Relaxed structures from a DFT study of the etch step (*N)SiF3 + MeOH(g) → *NH + SiF3(OCH3)(g) (MeOH breaking the last Si-N back bond; once the site has reacted with 2 HF; the site also has a dative bond) on β-Si3N4(0001) with 6.0 NH2 and 6.0 NH per nm²

They can include metastable forms, forms that only their symmetry keeps from distorting, and reference structures, such as a clean host or a free molecule. Many lattices were held, and may come from another functional. Learned potentials proposed many of the starting structures, and made any amorphous part.

A slab (1 C, 3 F, 49 H, 68 N, 1 O and 45 Si atoms), relaxed in r2SCAN+rVV10 with the first 60 atoms held:
167
Lattice="13.1581 0 0 -6.5791 11.3953 0 0 0 25" pbc="T T F"
H 10.91 0.98 6
H 6.86 1.36 6
H 1.97 1.46 6
H 4.33 4.77 6
H 0.28 5.16 6
H 8.55 5.26 6
H -2.25 8.57 6
H 6.86 8.96 6
H 1.97 9.06 6
H 4.55 1.87 6.36
H -0.66 2.73 6.36
H 9.27 3 6.36
H -2.03 5.66 6.36
H 5.92 6.52 6.36
H 2.69 6.8 6.36
H 4.55 9.46 6.36
H -0.66 10.32 6.36
H -3.89 10.6 6.36
N 8.77 0 7.2
Si 10.49 0.21 7.2
Si 7.73 1.38 7.2
Si 1.52 2.21 7.2
N -0.2 2.39 7.2
N 4.61 2.43 7.2
N 8.75 2.78 7.2
N 2.19 3.8 7.2
Si 3.91 4.01 7.2
Si 1.15 5.18 7.2
Si 8.1 6.01 7.2
N -1.97 6.22 7.2
N 6.38 6.19 7.2
N 2.17 6.58 7.2
N 8.768 7.6 7.2
Si -2.67 7.81 7.2
Si 7.73 8.98 7.2
Si 1.52 9.8 7.2
N -0.2 9.99 7.2
N 4.61 10.02 7.2
N -4.41 10.38 7.2
N 4.39 0 8.65
N 10.98 1.02 8.65
N 1.97 1.37 8.65
N 6.78 1.41 8.65
Si 5.06 1.59 8.65
Si -1.15 2.42 8.65
Si 9.25 3.59 8.65
N -2.19 3.8 8.65
N 4.41 4.82 8.65
N 0.2 5.2 8.65
N 8.55 5.17 8.65
Si -1.52 5.39 8.65
Si 5.43 6.22 8.65
Si 2.67 7.38 8.65
N 4.39 7.6 8.65
N -2.17 8.62 8.65
N 1.97 8.97 8.65
N 6.78 9 8.65
Si 5.06 9.19 8.65
Si -1.15 10.02 8.65
Si -3.91 11.18 8.65
N 8.772 0.011 10.13
Si 10.494 0.207 10.107
Si 7.736 1.398 10.103
Si 1.5 2.207 10.1
N -0.221 2.399 10.098
N 4.627 2.417 10.092
N 8.758 2.798 10.096
Si 3.917 3.998 10.116
Si 1.16 5.185 10.115
Si 8.083 6.001 10.102
N -1.94 6.216 10.099
N 6.357 6.181 10.096
N 2.18 6.59 10.094
N 8.775 7.589 10.13
Si -2.661 7.794 10.101
Si 7.74 8.978 10.097
Si 1.512 9.817 10.097
N -0.213 9.988 10.093
N 4.619 10.016 10.094
N -4.388 10.368 10.094
N 2.198 3.795 10.178
N 1.978 1.324 11.477
Si 5.065 1.57 11.543
Si 2.668 7.421 11.54
N 1.967 8.996 11.547
N 10.991 1.007 11.563
N 6.789 1.427 11.558
Si -1.16 2.419 11.562
Si 9.251 3.606 11.553
N -2.193 3.807 11.639
N 4.391 4.804 11.586
N 0.243 5.205 11.582
N 8.536 5.175 11.552
Si -1.485 5.382 11.56
Si 5.412 6.212 11.556
N 4.387 7.604 11.643
N -2.169 8.603 11.553
N 6.801 9.026 11.552
Si 5.079 9.192 11.554
Si -1.147 9.994 11.556
Si -3.899 11.171 11.554
N -2.182 11.372 11.658
H 2.219 1.948 12.243
N 4.471 2.427 12.887
N 8.754 2.73 12.938
N -2.035 6.254 12.918
N 6.449 6.257 12.904
N 2.149 6.573 12.918
N -0.146 10 12.941
N 4.573 10.059 12.934
Si 10.479 0.231 13.031
Si 7.717 1.37 13.02
N -0.205 2.546 12.969
Si 8.134 6.021 13.005
Si -2.673 7.827 13.014
Si 7.717 8.951 13.018
Si 1.551 9.81 13.02
N -4.424 10.355 12.989
Si 3.978 4.042 13.095
Si 1.13 5.212 13.089
N 8.769 0.011 13.181
H 0.431 1.795 13.198
N -4.374 7.611 13.174
H 9.505 2.701 13.627
N 2.29 3.993 13.618
H -2.413 5.63 13.63
H 6.098 6.901 13.614
H 4.202 9.424 13.64
H -3.63 10.232 13.627
H -0.491 10.683 13.617
H 4.221 1.815 13.657
H 2.825 6.672 13.668
H -0.795 2.704 13.777
H -5.384 11.314 14.227
N 6.701 1.316 14.416
H 5.738 4.852 14.411
N 8.67 5.189 14.421
H -0.361 6.313 14.443
N -2.237 8.732 14.419
N 6.704 8.837 14.414
N 2.106 8.992 14.441
N 10.935 1.079 14.469
N 4.754 4.639 14.502
N 0.202 5.473 14.513
H 6.075 2.089 14.605
H 8.366 4.233 14.551
H -1.263 8.964 14.557
H 6.108 9.633 14.606
H 1.701 8.095 14.672
H 11.906 0.973 14.764
H -0.402 4.735 14.849
O 0.74 0.423 14.942
H 4.311 5.321 15.101
Si 2.133 3.515 15.234
H 7.218 8.579 15.247
H 10.326 0.87 15.251
H 7.16 1.019 15.267
H 8.597 5.718 15.281
H -2.672 8.421 15.278
H 2.145 9.584 15.261
F 3.063 2.256 15.52
F 0.691 3.058 15.701
H -4.24 11.178 16.12
C 1.269 0.009 16.189
F 2.558 4.585 16.326
H -5.835 10.519 16.577
H 1.14 0.825 16.902

A slab (1 C, 3 F, 49 H, 68 N, 1 O and 45 Si atoms), relaxed in r2SCAN+rVV10 with the first 60 atoms held:
167
Lattice="13.1581 0 0 -6.5791 11.3953 0 0 0 25" pbc="T T F"
H 10.91 0.98 6
H 6.86 1.36 6
H 1.97 1.46 6
H 4.33 4.77 6
H 0.28 5.16 6
H 8.55 5.26 6
H -2.25 8.57 6
H 6.86 8.96 6
H 1.97 9.06 6
H 4.55 1.87 6.36
H -0.66 2.73 6.36
H 9.27 3 6.36
H -2.03 5.66 6.36
H 5.92 6.52 6.36
H 2.69 6.8 6.36
H 4.55 9.46 6.36
H -0.66 10.32 6.36
H -3.89 10.6 6.36
N 8.77 0 7.2
Si 10.49 0.21 7.2
Si 7.73 1.38 7.2
Si 1.52 2.21 7.2
N -0.2 2.39 7.2
N 4.61 2.43 7.2
N 8.75 2.78 7.2
N 2.19 3.8 7.2
Si 3.91 4.01 7.2
Si 1.15 5.18 7.2
Si 8.1 6.01 7.2
N -1.97 6.22 7.2
N 6.38 6.19 7.2
N 2.17 6.58 7.2
N 8.768 7.6 7.2
Si -2.67 7.81 7.2
Si 7.73 8.98 7.2
Si 1.52 9.8 7.2
N -0.2 9.99 7.2
N 4.61 10.02 7.2
N -4.41 10.38 7.2
N 4.39 0 8.65
N 10.98 1.02 8.65
N 1.97 1.37 8.65
N 6.78 1.41 8.65
Si 5.06 1.59 8.65
Si -1.15 2.42 8.65
Si 9.25 3.59 8.65
N -2.19 3.8 8.65
N 4.41 4.82 8.65
N 0.2 5.2 8.65
N 8.55 5.17 8.65
Si -1.52 5.39 8.65
Si 5.43 6.22 8.65
Si 2.67 7.38 8.65
N 4.39 7.6 8.65
N -2.17 8.62 8.65
N 1.97 8.97 8.65
N 6.78 9 8.65
Si 5.06 9.19 8.65
Si -1.15 10.02 8.65
Si -3.91 11.18 8.65
N 8.769 0.005 10.125
Si 10.488 0.197 10.101
Si 7.739 1.396 10.102
Si 1.511 2.215 10.093
N -0.216 2.398 10.094
N 4.637 2.418 10.098
N 8.761 2.798 10.099
Si 3.93 3.998 10.119
Si 1.167 5.185 10.09
Si 8.085 6.007 10.101
N -1.948 6.215 10.098
N 6.356 6.18 10.099
N 2.175 6.596 10.102
N -4.383 7.593 10.119
Si -2.663 7.801 10.108
Si 7.739 8.979 10.102
Si 1.506 9.812 10.099
N -0.215 9.986 10.095
N 4.618 10.009 10.098
N -4.392 10.374 10.099
N 2.205 3.805 10.162
N 2.029 1.357 11.46
Si -1.17 2.407 11.542
N 0.224 5.181 11.543
N 10.975 1.005 11.554
N 6.8 1.424 11.558
Si 5.079 1.57 11.552
Si 9.247 3.611 11.558
N 4.403 4.796 11.594
N 8.553 5.188 11.551
Si -1.504 5.388 11.559
Si 5.419 6.208 11.568
Si 2.659 7.421 11.558
N -2.16 8.594 11.56
N 1.962 8.993 11.554
N 6.802 9.005 11.555
Si 5.086 9.182 11.558
Si -1.149 9.989 11.564
Si -3.891 11.182 11.555
N -2.19 3.802 11.659
N 4.38 7.595 11.66
N -2.171 11.377 11.658
H 2.27 1.992 12.218
N -0.193 2.424 12.944
N 4.534 2.424 12.926
N 8.744 2.74 12.941
N 6.459 6.247 12.916
N -0.139 10.007 12.943
N 4.587 10.058 12.938
Si 10.48 0.221 13.021
Si 7.723 1.371 13.019
H 0.456 1.646 13.009
Si 1.176 5.149 12.959
Si 8.148 6.041 13.006
N -1.96 6.26 12.953
N 2.116 6.57 12.953
Si 7.734 8.98 13.028
Si 1.552 9.816 13.025
N -4.458 10.389 12.956
Si 3.981 4.027 13.1
N -4.359 7.627 13.146
Si -2.65 7.83 13.052
N 8.775 0.015 13.178
N 2.278 3.925 13.466
H -2.395 5.652 13.648
H 2.893 6.501 13.613
H 6.109 6.898 13.621
H 4.198 9.427 13.64
H -0.499 10.663 13.636
H 4.217 1.803 13.663
H 9.47 2.757 13.654
H -0.789 2.425 13.762
H -3.961 10.629 13.812
N 6.729 1.31 14.434
H -0.658 4.51 14.387
N 4.581 4.903 14.447
N 8.716 5.217 14.416
N 6.749 8.87 14.442
N 2.144 9.009 14.431
N 10.917 1.061 14.482
N 0.27 4.907 14.495
H 5.567 5.106 14.507
N -2.162 8.536 14.532
H 6.101 2.085 14.605
H 8.341 4.3 14.617
H 1.836 8.068 14.625
H -1.195 8.83 14.576
H 6.104 9.632 14.603
H 11.851 0.954 14.858
H -2.751 9.261 14.923
Si 1.68 3.586 15.055
H 0.17 5.735 15.076
H 10.252 0.9 15.228
H 8.759 5.793 15.247
H 7.224 1.055 15.279
H 7.286 8.683 15.281
H 2.17 9.572 15.271
F 2.856 2.45 15.424
H 4.161 4.741 15.351
F 0.513 2.604 15.588
H 2.768 0.648 15.665
O -3.548 11.12 15.81
F 2.125 4.6 16.229
H 4.974 0.23 16.395
C -2.509 11.142 16.785
H -2.274 10.105 17.034
H 3.75 0.261 17.697

A slab (46 H, 68 N and 44 Si atoms), relaxed in r2SCAN+rVV10 with the first 60 atoms held:
158
Lattice="13.1581 0 0 -6.5791 11.3953 0 0 0 25" pbc="T T F"
H 10.91 0.98 6
H 6.86 1.36 6
H 1.97 1.46 6
H 4.33 4.77 6
H 0.28 5.16 6
H 8.55 5.26 6
H -2.25 8.57 6
H 6.86 8.96 6
H 1.97 9.06 6
H 4.55 1.87 6.36
H -0.66 2.73 6.36
H 9.27 3 6.36
H -2.03 5.66 6.36
H 5.92 6.52 6.36
H 2.69 6.8 6.36
H 4.55 9.46 6.36
H -0.66 10.32 6.36
H -3.89 10.6 6.36
N 8.77 0 7.2
Si 10.49 0.21 7.2
Si 7.73 1.38 7.2
Si 1.52 2.21 7.2
N -0.2 2.39 7.2
N 4.61 2.43 7.2
N 8.75 2.78 7.2
N 2.19 3.8 7.2
Si 3.91 4.01 7.2
Si 1.15 5.18 7.2
Si 8.1 6.01 7.2
N -1.97 6.22 7.2
N 6.38 6.19 7.2
N 2.17 6.58 7.2
N 8.768 7.6 7.2
Si -2.67 7.81 7.2
Si 7.73 8.98 7.2
Si 1.52 9.8 7.2
N -0.2 9.99 7.2
N 4.61 10.02 7.2
N -4.41 10.38 7.2
N 4.39 0 8.65
N 10.98 1.02 8.65
N 1.97 1.37 8.65
N 6.78 1.41 8.65
Si 5.06 1.59 8.65
Si -1.15 2.42 8.65
Si 9.25 3.59 8.65
N -2.19 3.8 8.65
N 4.41 4.82 8.65
N 0.2 5.2 8.65
N 8.55 5.17 8.65
Si -1.52 5.39 8.65
Si 5.43 6.22 8.65
Si 2.67 7.38 8.65
N 4.39 7.6 8.65
N -2.17 8.62 8.65
N 1.97 8.97 8.65
N 6.78 9 8.65
Si 5.06 9.19 8.65
Si -1.15 10.02 8.65
Si -3.91 11.18 8.65
N 8.77 0.005 10.127
Si 10.49 0.203 10.103
Si 7.74 1.397 10.101
Si 1.502 2.215 10.09
N -0.223 2.39 10.103
N 4.631 2.419 10.096
N 8.761 2.8 10.099
Si 3.921 4.001 10.115
Si 1.159 5.186 10.113
Si 8.087 6.003 10.103
N -1.952 6.212 10.099
N 6.362 6.189 10.095
N 2.181 6.59 10.098
N 8.774 7.591 10.132
Si -2.663 7.795 10.103
Si 7.738 8.978 10.102
Si 1.51 9.812 10.097
N -0.214 9.984 10.094
N 4.619 10.014 10.095
N -4.391 10.368 10.091
N 2.199 3.802 10.155
N 2.033 1.343 11.451
Si 5.079 1.569 11.541
Si 2.675 7.416 11.546
N 1.96 8.983 11.549
Si -3.886 11.17 11.545
N 10.975 1.004 11.557
N 6.796 1.419 11.555
Si -1.167 2.403 11.575
Si 9.252 3.606 11.563
N 4.424 4.8 11.579
N 0.227 5.215 11.58
N 8.538 5.18 11.56
Si -1.498 5.387 11.565
Si 5.422 6.215 11.557
N 4.392 7.606 11.645
N -2.166 8.598 11.556
N 6.802 9.031 11.561
Si 5.082 9.197 11.559
Si -1.148 9.989 11.556
N -2.185 3.802 11.663
N -2.17 11.374 11.653
H 2.437 1.984 12.127
N 4.51 2.427 12.905
N 8.749 2.731 12.942
N -2.029 6.254 12.939
N 6.439 6.259 12.927
N 2.176 6.559 12.936
N -0.152 9.99 12.944
N 4.561 10.061 12.939
Si 10.465 0.236 13.028
Si 7.722 1.367 13.016
H 0.583 1.736 12.976
N -0.246 2.312 13.001
Si 8.129 6.035 13.012
Si -2.677 7.835 13.024
Si 7.729 8.995 13.03
Si 1.542 9.803 13.016
N -4.416 10.374 12.964
Si 3.973 4.04 13.078
Si 1.147 5.201 13.055
N -4.381 7.626 13.184
N 2.178 11.393 13.175
N 2.279 3.954 13.366
H 9.508 2.663 13.624
H -0.218 3.106 13.63
H -2.48 5.621 13.603
H 2.918 6.571 13.631
H 6.111 6.96 13.594
H 4.169 9.424 13.632
H -0.511 10.653 13.63
H 4.391 1.821 13.708
H 1.935 3.074 13.72
H -3.684 10.35 13.674
N 6.715 1.332 14.43
N 0.111 5.106 14.427
N 8.683 5.197 14.418
N -2.228 8.726 14.436
N 6.718 8.9 14.432
N 2.102 8.98 14.435
N 10.831 1.123 14.46
H 8.392 4.235 14.532
N 4.602 4.748 14.502
H 5.517 5.166 14.544
H -0.651 5.764 14.506
H 11.777 1.455 14.583
H 6.196 2.177 14.638
H 1.731 8.054 14.601
H -1.243 8.893 14.586
H 6.081 9.673 14.573
H 10.415 0.766 15.309
H 7.221 1.035 15.256
H 0.575 4.941 15.31
H 3.991 4.999 15.26
H 8.603 5.716 15.283
H -2.682 8.407 15.282
H 7.232 8.7 15.281
H 2.058 9.545 15.274

A free molecule (1 C, 3 F, 3 H, 1 O and 1 Si atoms), relaxed in r2SCAN+rVV10:
9
pbc="F F F"
Si -0.113 1.279 -0.12
F -0.159 1.569 1.425
F 0.661 2.442 -0.824
F -1.603 1.286 -0.624
C 0.218 -1.371 0.057
O 0.626 -0.097 -0.452
H 0.347 -1.41 1.142
H -0.826 -1.572 -0.196
H 0.85 -2.126 -0.407

A free molecule (1 C, 3 F, 3 H, 1 O and 1 Si atoms), relaxed in r2SCAN+rVV10:
9
pbc="F F F"
Si 0.91 0.911 -0.02
F 1.73 1.743 1.021
F 1.912 0.123 -0.941
F 0.125 1.905 -0.954
C -0.975 -0.976 0.141
O -0.071 -0.066 0.777
H -0.429 -1.692 -0.479
H -1.699 -0.435 -0.473
H -1.503 -1.513 0.928
